Relaxed structures: Ir(111) on Si-ended La2SiO5(010) (X1 oxyorthosilicate structure)

The metal film is strained to fit the substrate, and the learned potential PET-MAD placed it. DFT then relaxed the substrate's upper half and the film's two nearest planes, with the rest of the film rigid.

The substrate's slab alone (16 La, 40 O and 8 Si atoms), relaxed in r2SCAN+rVV10:
64
Lattice="7.0313 0 0 -2.9526 8.806 0 0 0 34.0508" pbc="T T F"
O 0.144 1.628 5.527
O 2.552 3.244 5.532
La 0.231 4.058 5.5
O -1.67 5.213 5.526
La 2.354 1.111 5.811
O 1.194 8.275 6.487
La 3.935 4.529 7.015
O 1.504 5.578 7.095
La 5.957 1.136 7.429
O -0.82 3.433 7.473
Si 1.456 7.134 7.601
O 3.751 1.999 7.805
O 1.385 1.006 8.055
O 2.86 7.541 8.376
O 0.318 7.122 8.813
Si 2.566 1.809 8.922
La 0.106 4.657 9.191
O 4.874 5.478 9.228
O 2.184 3.332 9.354
La -1.948 7.829 9.542
O 6.316 0.836 10.131
O 2.873 0.88 10.206
La 1.556 7.848 10.911
O -1.085 3.371 11.02
La 3.622 4.504 10.999
O 1.389 5.478 11.103
Si 6.129 1.794 11.424
O 3.756 7.014 11.508
O -0.803 7.628 11.762
O 4.873 1.211 12.289
O 0.327 1.808 12.521
Si -2.057 7.032 12.609
O 2.733 3.41 12.95
La 0.472 4.354 12.978
O 5.166 5.467 13.02
La 2.556 1.004 13.065
O 1.086 7.904 13.883
O -2.347 7.953 13.889
La 6.092 1.167 14.707
O -0.759 3.552 14.78
La 3.976 4.204 14.817
O 1.845 5.495 14.822
O 1.431 1.221 15.218
Si 1.476 7.053 15.191
O 3.872 1.742 15.378
O 2.649 7.844 16.035
Si 2.521 1.706 16.303
O 0.286 6.883 16.325
La -1.975 7.529 16.291
O 4.861 5.234 16.799
O 2.464 3.222 16.878
La 0.273 4.431 16.912
O -0.368 1.968 17.081
O 2.421 0.589 17.51
O 2.076 5.616 18.473
O -2.638 8.036 18.474
La 1.692 7.952 18.478
La 3.798 4.287 18.626
Si -0.62 2.108 18.69
O -0.823 3.726 18.908
Si 1.522 0.215 18.972
O 5.089 1.344 19.176
O 0.814 1.616 19.434
O -0.277 8.285 19.759

The substrate's slab alone (16 La, 40 O and 8 Si atoms), relaxed in r2SCAN+rVV10:
64
Lattice="7.0313 0 0 -2.9526 8.806 0 0 0 34.0508" pbc="T T F"
O 0.144 1.628 5.527
O 2.552 3.244 5.532
La 0.231 4.058 5.5
O -1.67 5.213 5.526
La 2.354 1.111 5.811
O 1.194 8.275 6.487
La 3.935 4.529 7.015
O 1.504 5.578 7.095
La 5.957 1.136 7.429
O -0.82 3.433 7.473
Si 1.456 7.134 7.601
O 3.751 1.999 7.805
O 1.385 1.006 8.055
O 2.86 7.541 8.376
O 0.318 7.122 8.813
Si 2.566 1.809 8.922
La 0.106 4.657 9.191
O 4.874 5.478 9.228
O 2.184 3.332 9.354
La -1.948 7.829 9.542
O 6.316 0.836 10.131
O 2.873 0.88 10.206
La 1.556 7.848 10.911
O -1.085 3.371 11.02
La 3.622 4.504 10.999
O 1.389 5.478 11.103
Si 6.129 1.794 11.424
O 3.756 7.014 11.508
O -0.803 7.628 11.762
O 4.873 1.211 12.289
O 0.327 1.808 12.521
Si -2.057 7.032 12.609
O 2.737 3.406 12.946
La 0.471 4.35 12.976
O 5.164 5.467 13.022
La 2.561 1.004 13.056
O 1.094 7.897 13.859
O -2.345 7.958 13.886
La 6.091 1.167 14.703
O -0.768 3.549 14.776
La 3.973 4.194 14.817
O 1.836 5.488 14.814
O 1.428 1.227 15.205
Si 1.47 7.05 15.172
O 3.869 1.726 15.393
O 2.642 7.838 16.022
Si 2.507 1.7 16.305
O 0.277 6.893 16.305
La -1.99 7.525 16.281
O 4.854 5.231 16.797
O 2.46 3.217 16.881
La 0.273 4.441 16.915
O -0.345 1.969 17.07
O 2.379 0.584 17.51
O 2.036 5.598 18.441
La 1.659 7.945 18.45
O -2.672 8.008 18.465
La 3.776 4.278 18.614
Si -0.644 2.101 18.667
O -0.834 3.717 18.907
Si 1.484 0.193 18.97
O 5.03 1.357 19.087
O 0.753 1.575 19.453
O -0.296 8.275 19.747

The strained film alone (40 Ir atoms), relaxed in r2SCAN+rVV10:
40
Lattice="7.0313 0 0 -2.9526 8.806 0 0 0 34.0508" pbc="T T F"
Ir 0.409 0.07 21.81
Ir 2.926 0.951 21.81
Ir 5.444 1.831 21.81
Ir 0.93 2.712 21.81
Ir 3.447 3.592 21.81
Ir -1.067 4.473 21.81
Ir 1.45 5.354 21.81
Ir 3.967 6.234 21.81
Ir -0.547 7.115 21.81
Ir 1.971 7.996 21.81
Ir 4.437 0.659 24.006
Ir -0.077 1.539 24.006
Ir 2.44 2.42 24.006
Ir 4.958 3.3 24.006
Ir 0.444 4.181 24.006
Ir 2.961 5.062 24.006
Ir -1.553 5.942 24.006
Ir 0.964 6.823 24.006
Ir 3.481 7.703 24.006
Ir -1.033 8.584 24.006
Ir 5.947 0.365 26.202
Ir 1.433 1.246 26.202
Ir 3.95 2.126 26.202
Ir -0.564 3.007 26.202
Ir 1.953 3.887 26.202
Ir 4.471 4.768 26.202
Ir -0.044 5.649 26.202
Ir 2.474 6.529 26.202
Ir -2.04 7.41 26.202
Ir 0.477 8.29 26.202
Ir 0.42 0.072 28.415
Ir 2.937 0.952 28.415
Ir 5.455 1.833 28.415
Ir 0.941 2.713 28.415
Ir 3.458 3.594 28.415
Ir -1.056 4.475 28.415
Ir 1.461 5.355 28.415
Ir 3.978 6.236 28.415
Ir -0.536 7.116 28.415
Ir 1.982 7.997 28.415
